Relaxed structures from a DFT study of gaseous CoCl2Br; name: bromodichlorocobalt

They can include metastable forms and fragments. An ion may have rearranged or come apart. Learned potentials proposed many of the starting structures.

The neutral form of CoCl2Br (1 Br, 2 Cl and 1 Co atoms, quintet), relaxed in ωB97X-D3(BJ):
4
pbc="F F F"
Co -0.032 -0.031 0.013
Cl 0.548 -2.002 0.363
Cl -2.016 0.571 0.214
Br 1.5 1.462 -0.59

The cation of CoCl2Br (1 Br, 2 Cl and 1 Co atoms, charge +1, quartet), relaxed in ωB97X-D3(BJ):
4
pbc="F F F"
Co 0.098 -0.53 0.41
Cl 0.977 -2.389 0.498
Cl -0.992 1.596 0.515
Br -0.083 1.323 -1.424

The anion of CoCl2Br (1 Br, 2 Cl and 1 Co atoms, charge -1, quartet), relaxed in ωB97X-D3(BJ):
4
pbc="F F F"
Co 0.027 -0.054 0.05
Cl 2.225 0.145 -0.146
Cl -0.977 0.472 1.954
Br -1.275 -0.563 -1.858
